Relaxed surfaces of KSr2Ir4Ni2As2Si2Ge2 (I4/mmm)

Miller indices refer to the conventional cell with roughly a = 4.1 Å, c = 34.6 Å. A slab's termination, or an adsorbate's site, needn't be the most stable one. Unless it was free, the lattice is the bulk crystal's, which may come from another functional.

A (001) slab (4 As, 4 Ge, 8 Ir, 2 K, 4 Ni, 4 Si and 4 Sr atoms), relaxed in r2SCAN:
30
Lattice="5.7831 0 0 0 5.7831 0 0 0 32.7556" pbc="T T F"
K 0 0 8.155
As 2.892 0 9.683
As 0 2.892 9.684
Ir 1.448 1.448 11.076
Ir 4.335 1.448 11.076
Ir 1.448 4.336 11.076
Ir 4.335 4.336 11.076
Si 0 0 12.267
Si 2.892 2.892 12.272
Sr 2.892 0 13.799
Sr 0 2.892 13.796
Ge 0 0 15.221
Ge 2.892 2.892 15.229
Ni 1.443 1.446 16.378
Ni 4.341 1.446 16.378
Ni 1.443 4.337 16.378
Ni 4.341 4.337 16.378
Ge 2.892 0 17.527
Ge 0 2.892 17.535
Sr 0 0 18.96
Sr 2.892 2.892 18.957
Si 2.892 0 20.484
Si 0 2.892 20.488
Ir 1.448 1.444 21.68
Ir 4.335 1.444 21.68
Ir 1.448 4.339 21.68
Ir 4.335 4.339 21.68
As 0 0 23.071
As 2.892 2.892 23.072
K 0 2.892 24.601

A (101) slab (6 As, 6 Ge, 12 Ir, 3 K, 6 Ni, 6 Si and 6 Sr atoms), relaxed in r2SCAN:
45
Lattice="4.0893 0 0 -2.0447 17.3168 0 0 0 27.2873" pbc="T T F"
As 2.045 2.334 7.503
Sr 2.045 5.632 7.986
Ir 0 3.213 8.17
Ge 2.045 9.309 8.645
Ni 0 8.262 8.919
Si 2.045 12.125 8.896
Ir 0 13.17 9.216
K 2.045 17.097 9.249
Ir 2.045 2.875 10.09
Si 0 4.038 10.291
Ge 0 6.583 10.476
Ni 2.045 7.831 10.547
Sr 0 10.544 10.826
Ir 2.045 13.269 11.093
As 0 14.634 11.16
As 2.045 1.202 11.872
Ir 0 2.518 12.112
Sr 2.045 5.199 12.514
Ni 0 7.74 12.471
Ge 2.045 8.776 12.713
Si 2.045 11.951 13.008
Ir 0 13.153 13.147
K 2.045 16.351 13.644
Ir 2.045 2.233 14.14
Si 0 3.435 14.279
Ge 0 6.61 14.574
Ni 2.045 7.645 14.816
Sr 0 10.187 14.774
Ir 2.045 12.867 15.175
As 0 14.183 15.415
As 2.045 0.752 16.128
Ir 0 2.117 16.194
Sr 2.045 4.842 16.461
Ni 0 7.555 16.74
Ge 2.045 8.803 16.811
Si 2.045 11.348 16.996
Ir 0 12.511 17.197
K 2.045 15.605 18.038
Ir 2.045 2.215 18.071
Si 0 3.26 18.391
Ni 2.045 7.124 18.368
Ge 0 6.076 18.642
Ir 2.045 12.173 19.118
Sr 0 9.753 19.301
As 0 13.051 19.784

A (118) slab (10 As, 10 Ge, 20 Ir, 5 K, 10 Ni, 10 Si and 10 Sr atoms), relaxed in r2SCAN with the first 25 atoms held:
75
Lattice="5.7831 0 0 2.8916 20.7236 0 0 0 27.4412" pbc="T T F"
Sr 2.892 10.884 11.616
Ge 5.783 6.177 11.935
Ir 4.337 13.945 11.933
Ir 7.229 13.945 11.933
Si 5.783 12.144 12.463
K 2.892 17.496 12.579
Si 2.892 2.125 12.694
Ir 1.446 0.323 13.224
Ir 4.337 0.323 13.224
Ge 2.892 8.091 13.222
Sr 5.783 3.384 13.541
As 5.783 19.094 13.653
Ni 1.446 6.327 13.778
Ni 4.337 6.327 13.778
As 2.892 14.284 13.903
Sr 5.783 9.271 14.016
Ge 2.892 4.563 14.334
Ir 4.337 12.332 14.332
Ir 7.229 12.332 14.332
Si 2.892 10.53 14.863
K 5.783 15.882 14.978
Si 5.783 0.511 15.093
Ge 5.783 6.477 15.622
Ir 4.337 19.433 15.624
Ir 7.229 19.433 15.624
K 5.783 0.691 7.665
Si 2.892 5.47 8.062
Sr 5.783 6.838 8.48
Ge 2.892 11.508 8.483
Ir 1.428 3.787 8.6
Ir 4.356 3.787 8.6
As 2.892 1.844 8.783
Sr 5.783 12.8 8.828
As 2.892 17.249 8.809
Ni 1.637 9.703 9.207
Ni 4.146 9.703 9.207
Ge 2.892 7.77 9.464
Ir 4.319 15.592 9.666
Ir 7.247 15.592 9.666
Si 2.892 13.765 10.036
K 5.783 19.053 10.058
Si 5.783 3.845 10.409
Ir 1.456 1.969 10.822
Ir 4.327 1.969 10.822
Ge 5.783 9.848 10.794
As 5.783 0.043 11.243
Sr 2.892 5.05 11.168
Ni 1.408 7.975 11.341
Ni 4.375 7.975 11.341
As 5.783 15.932 11.497
Sr 2.892 1.718 15.868
As 2.892 17.439 16.08
Ni 1.399 4.666 16.207
Ni 4.384 4.666 16.207
As 5.783 12.579 16.312
Sr 2.892 7.598 16.38
Ge 5.783 2.771 16.733
Ir 4.331 10.657 16.731
Ir 7.235 10.657 16.731
Si 5.783 8.771 17.119
Si 5.783 19.654 17.517
Ir 4.349 17.836 17.905
Ir 7.217 17.836 17.905
K 2.892 14.269 17.994
Ge 2.892 4.887 18.078
Ni 1.64 2.952 18.303
Ni 4.143 2.952 18.303
As 2.892 10.762 18.753
As 5.783 16.209 18.772
Sr 2.892 20.591 18.784
Ir 1.418 8.828 18.928
Ir 4.365 8.828 18.928
Ge 2.892 1.152 19.03
Sr 5.783 5.793 19.09
Si 2.892 7.155 19.468

A (116) slab (8 As, 8 Ge, 16 Ir, 4 K, 8 Ni, 8 Si and 8 Sr atoms), relaxed in r2SCAN with the first 28 atoms held:
60
Lattice="5.7831 0 0 0 19.2598 0 0 0 25.0398" pbc="T T F"
Ge 2.892 6.101 10.458
Si 2.892 0.116 10.677
Ir 1.446 10.447 11.031
Ir 4.337 10.447 11.031
Sr 0 7.37 11.098
Ni 1.446 4.42 11.229
Ni 4.337 4.42 11.229
K 0 14.05 11.229
Sr 0 1.47 11.36
Ir 1.446 17.654 11.427
Ir 4.337 17.654 11.427
Si 2.892 8.725 11.781
Ge 2.892 2.74 12.001
As 2.892 15.77 12.096
As 0 11.029 12.943
Ge 0 4.799 13.039
Si 0 18.073 13.258
Ir 1.446 9.145 13.612
Ir 4.337 9.145 13.612
Sr 2.892 6.068 13.68
Ni 1.446 3.118 13.811
Ni 4.337 3.118 13.811
K 2.892 12.748 13.811
Sr 2.892 0.168 13.942
Ir 1.446 16.351 14.009
Ir 4.337 16.351 14.009
Si 0 7.423 14.363
Ge 0 1.437 14.582
As 0 13.261 7.521
Ge 0 7.519 7.916
Sr 2.892 8.862 8.064
Si 0 1.477 8.206
K 2.892 15.377 8.17
Sr 2.892 2.881 8.491
Ir 1.437 11.741 8.567
Ir 4.346 11.741 8.567
Ni 1.262 5.83 8.877
Ni 4.522 5.83 8.877
Ir 1.45 19.115 8.931
Ir 4.334 19.115 8.931
Si 0 9.987 9.176
Ge 0 3.947 9.362
As 0 17.23 9.432
As 2.892 12.367 10.332
As 0 14.431 14.707
As 2.892 9.568 15.608
Ge 2.892 3.591 15.678
Si 2.892 16.812 15.864
Ir 1.442 7.683 16.109
Ir 4.341 7.683 16.109
Ni 1.63 1.709 16.163
Ni 4.153 1.709 16.163
Sr 0 4.658 16.549
Ir 1.454 15.057 16.473
Ir 4.329 15.057 16.473
Si 2.892 6.062 16.833
K 0 11.421 16.87
Sr 0 17.936 16.975
Ge 2.892 0.019 17.124
As 2.892 13.537 17.519

A (103) slab (6 As, 6 Ge, 12 Ir, 3 K, 6 Ni, 6 Si and 6 Sr atoms), relaxed in r2SCAN:
45
Lattice="4.0893 0 0 -2.0447 18.2569 0 0 0 26.2908" pbc="T T F"
Si 2.045 10.755 7.594
Ge 0 4.794 7.845
As 0 17.226 7.901
Ir 0 10.875 8.401
Ni 2.045 5.3 8.557
Ir 2.045 18.009 8.703
Sr 0 7.895 8.839
Sr 2.045 2.189 8.92
K 2.045 14.405 8.977
Ni 0 4.737 10.21
Ir 2.045 10.423 10.199
Ir 0 17.393 10.525
Ge 2.045 5.872 10.726
As 0 11.667 10.701
Si 0 0.263 10.93
Si 2.045 8.458 11.506
Ge 0 2.895 11.749
As 0 15.41 11.927
Ir 0 9.562 11.979
Ni 2.045 3.992 12.127
Ir 2.045 16.671 12.428
Sr 0 6.328 13.052
K 2.045 12.761 13.145
Sr 2.045 0.938 13.239
Ir 2.045 8.852 13.862
Ni 0 3.273 14.164
Ir 0 15.961 14.312
As 0 10.113 14.364
Ge 2.045 4.37 14.542
Si 2.045 17.065 14.785
Si 2.045 7.003 15.36
Ge 0 1.393 15.565
As 0 13.856 15.59
Ir 0 8.13 15.766
Ni 2.045 2.529 16.081
Ir 2.045 15.099 16.092
K 2.045 11.117 17.314
Sr 0 5.076 17.371
Sr 0 17.628 17.452
Ir 2.045 7.513 17.588
Ni 0 1.965 17.734
Ir 0 14.648 17.89
Ge 2.045 2.471 18.446
As 0 8.296 18.39
Si 2.045 14.767 18.696

A (102) slab (12 As, 12 Ge, 24 Ir, 6 K, 12 Ni, 12 Si and 12 Sr atoms), relaxed in r2SCAN with the first 38 atoms held:
90
Lattice="4.0893 0 0 0 35.3503 0 0 0 28.5932" pbc="T T F"
Sr 2.045 27.125 11.908
Ir 2.045 1.325 12.078
Ir 2.045 19 12.078
Si 2.045 10.927 12.26
Si 0 2.491 12.355
Ir 0 12.093 12.537
Ir 0 29.768 12.537
Sr 0 21.643 12.706
As 2.045 31.112 12.856
Ge 0 5.35 13.035
Ni 2.045 6.472 13.302
K 2.045 15.31 13.302
Ni 2.045 24.148 13.302
Ge 0 25.269 13.569
As 2.045 34.859 13.748
Sr 0 8.977 13.898
Ir 0 0.852 14.067
Ir 0 18.527 14.067
Si 0 28.129 14.249
Si 2.045 19.693 14.344
Ir 2.045 11.62 14.526
Ir 2.045 29.295 14.526
Sr 2.045 3.494 14.695
As 0 12.963 14.846
Ge 2.045 22.553 15.024
Ni 0 5.999 15.291
Ni 0 23.674 15.291
K 0 32.512 15.291
Ge 2.045 7.121 15.558
As 0 16.71 15.737
Sr 2.045 26.179 15.887
Ir 2.045 0.379 16.056
Ir 2.045 18.054 16.056
Si 2.045 9.98 16.238
Si 0 1.545 16.334
Ir 0 11.147 16.515
Ir 0 28.822 16.515
Sr 0 20.697 16.685
As 0 19.465 7.48
Si 2.045 12.66 8.025
Ir 2.045 20.238 8.264
Sr 0 22.672 8.454
Ir 0 12.884 8.805
Ge 0 6.789 8.944
K 2.045 16.601 8.964
As 2.045 0.935 9.481
Ni 2.045 7.361 9.602
Sr 0 9.998 9.647
Ge 0 26.25 9.558
Ni 2.045 25.176 9.691
Ir 0 19.63 10.121
Ir 0 1.799 10.196
Si 0 29.007 10.207
Sr 2.045 4.278 10.285
Si 2.045 20.76 10.473
Ir 2.045 12.675 10.657
Ir 2.045 30.003 10.684
K 0 33.592 10.892
As 0 13.984 10.97
Ge 2.045 23.357 11.075
Ni 0 7.002 11.299
Ni 0 24.572 11.291
Ge 2.045 8.175 11.692
As 0 17.741 11.69
Ge 0 4.296 16.901
As 2.045 30.081 16.904
Ni 2.045 5.47 17.294
Ni 2.045 23.25 17.302
Ge 0 24.465 17.519
As 2.045 33.838 17.623
K 2.045 14.23 17.701
Ir 0 17.819 17.909
Ir 0 35.147 17.937
Si 0 27.062 18.12
Sr 0 8.194 18.308
Ir 2.045 10.673 18.398
Si 2.045 18.815 18.386
Ir 2.045 28.192 18.472
Sr 2.045 2.474 18.947
Ni 0 22.646 18.902
Ni 0 5.11 18.991
Ge 2.045 21.572 19.035
As 0 11.537 19.113
Ge 2.045 5.683 19.649
K 0 31.221 19.629
Ir 2.045 34.938 19.788
Sr 2.045 25.15 20.14
Ir 0 27.584 20.329
Si 0 35.162 20.568
As 2.045 28.357 21.113

A (102) slab (12 As, 12 Ge, 24 Ir, 6 K, 12 Ni, 12 Si and 12 Sr atoms), relaxed in r2SCAN with the first 38 atoms held:
90
Lattice="4.0893 0 0 0 35.3503 0 0 0 28.5932" pbc="T T F"
Sr 2.045 27.125 11.908
Ir 2.045 1.325 12.078
Ir 2.045 19 12.078
Si 2.045 10.927 12.26
Si 0 2.491 12.355
Ir 0 12.093 12.537
Ir 0 29.768 12.537
Sr 0 21.643 12.706
As 2.045 31.112 12.856
Ge 0 5.35 13.035
Ni 2.045 6.472 13.302
K 2.045 15.31 13.302
Ni 2.045 24.148 13.302
Ge 0 25.269 13.569
As 2.045 34.859 13.748
Sr 0 8.977 13.898
Ir 0 0.852 14.067
Ir 0 18.527 14.067
Si 0 28.129 14.249
Si 2.045 19.693 14.344
Ir 2.045 11.62 14.526
Ir 2.045 29.295 14.526
Sr 2.045 3.494 14.695
As 0 12.963 14.846
Ge 2.045 22.553 15.024
Ni 0 5.999 15.291
Ni 0 23.674 15.291
K 0 32.512 15.291
Ge 2.045 7.121 15.558
As 0 16.71 15.737
Sr 2.045 26.179 15.887
Ir 2.045 0.379 16.056
Ir 2.045 18.054 16.056
Si 2.045 9.98 16.238
Si 0 1.545 16.334
Ir 0 11.147 16.515
Ir 0 28.822 16.515
Sr 0 20.697 16.685
As 0 19.474 7.477
Ir 2.045 2.596 8.335
Ir 2.045 20.241 8.268
Si 0 3.684 8.361
Sr 0 22.679 8.458
Ge 0 6.358 9.004
K 2.045 16.746 9.089
Ni 2.045 7.258 9.606
Ge 0 26.252 9.557
As 2.045 0.605 9.704
Sr 0 10.119 9.725
Ni 2.045 25.178 9.689
Ir 0 1.904 10.099
Ir 0 19.628 10.127
As 0 13.5 10.241
Si 0 29.008 10.204
Si 2.045 20.759 10.478
Ir 2.045 12.459 10.589
Sr 2.045 4.504 10.699
Ir 2.045 30 10.683
K 0 33.373 10.965
Ge 2.045 23.36 11.075
Ni 0 7.042 11.321
Ni 0 24.575 11.291
Ge 2.045 8.228 11.665
As 0 17.729 11.702
Ge 0 4.243 16.928
As 2.045 30.093 16.891
Ni 2.045 5.429 17.273
Ni 2.045 23.247 17.302
Ge 0 24.462 17.518
K 2.045 14.449 17.628
Sr 0 7.968 17.894
Ir 0 17.822 17.91
Ir 0 0.012 18.004
Si 0 27.063 18.116
Si 2.045 18.814 18.389
As 2.045 34.322 18.353
Ir 2.045 10.567 18.494
Ir 2.045 28.194 18.466
Sr 2.045 2.353 18.869
As 0 11.867 18.889
Ni 0 22.644 18.904
Ni 0 5.214 18.987
Ge 2.045 21.57 19.036
K 0 31.076 19.504
Ge 2.045 6.114 19.589
Sr 2.045 25.143 20.135
Si 2.045 8.788 20.232
Ir 0 9.875 20.258
Ir 0 27.581 20.325
As 2.045 28.348 21.116

A (100) slab (12 As, 12 Ge, 24 Ir, 6 K, 12 Ni, 12 Si and 12 Sr atoms), relaxed in r2SCAN with the first 30 atoms held:
90
Lattice="4.0893 0 0 0 34.3912 0 0 0 25.7833" pbc="T T F"
K 0 0 11.869
Ir 2.045 3.307 11.869
Si 0 4.506 11.869
Ge 0 7.445 11.869
Ni 2.045 8.598 11.869
Sr 0 11.173 11.869
Ir 2.045 13.889 11.869
As 0 15.27 11.869
As 0 19.121 11.869
Ir 2.045 20.502 11.869
Sr 0 23.219 11.869
Ni 2.045 25.793 11.869
Ge 0 26.947 11.869
Si 0 29.886 11.869
Ir 2.045 31.085 11.869
As 2.045 1.926 13.914
Ir 0 3.307 13.914
Sr 2.045 6.023 13.914
Ni 0 8.598 13.914
Ge 2.045 9.751 13.914
Si 2.045 12.69 13.914
Ir 0 13.889 13.914
K 2.045 17.196 13.914
Ir 0 20.502 13.914
Si 2.045 21.701 13.914
Ge 2.045 24.64 13.914
Ni 0 25.793 13.914
Sr 2.045 28.368 13.914
Ir 0 31.085 13.914
As 2.045 32.465 13.914
As 0 14.561 7.334
As 0 19.83 7.334
Sr 0 11.203 7.517
Sr 0 23.188 7.517
Si 0 4.618 7.704
Ge 0 7.458 7.72
Ge 0 26.933 7.72
Si 0 29.774 7.704
K 0 0 7.756
Ir 2.045 3.55 7.946
Ir 2.045 13.612 7.894
Ir 2.045 20.779 7.894
Ir 2.045 30.842 7.946
Ni 2.045 8.467 8.107
Ni 2.045 25.924 8.107
K 2.045 17.196 8.998
As 2.045 1.978 9.792
Ir 0 3.347 9.827
Sr 2.045 6.037 9.772
Ni 0 8.664 9.812
Ni 0 25.727 9.812
Sr 2.045 28.354 9.772
Ir 0 31.044 9.827
As 2.045 32.413 9.792
Ge 2.045 9.896 9.889
Si 2.045 12.586 9.912
Ir 0 13.786 9.857
Ir 0 20.605 9.857
Si 2.045 21.805 9.912
Ge 2.045 24.495 9.889
Ir 2.045 3.409 15.926
Si 0 4.609 15.872
Ge 0 7.3 15.895
Ge 0 27.091 15.895
Si 0 29.782 15.872
Ir 2.045 30.982 15.926
Ni 2.045 8.532 15.971
Sr 0 11.159 16.011
Ir 2.045 13.849 15.956
As 0 15.217 15.991
As 0 19.174 15.991
Ir 2.045 20.542 15.956
Sr 0 23.233 16.011
Ni 2.045 25.86 15.971
K 0 0 16.785
Ni 0 8.729 17.677
Ni 0 25.663 17.677
Ir 0 13.646 17.838
Ir 0 20.745 17.838
Ir 0 3.583 17.889
Ir 0 30.808 17.889
K 2.045 17.196 18.027
Ge 2.045 9.737 18.063
Si 2.045 12.578 18.079
Si 2.045 21.813 18.079
Ge 2.045 24.654 18.063
Sr 2.045 5.992 18.267
Sr 2.045 28.399 18.267
As 2.045 2.634 18.449
As 2.045 31.757 18.449
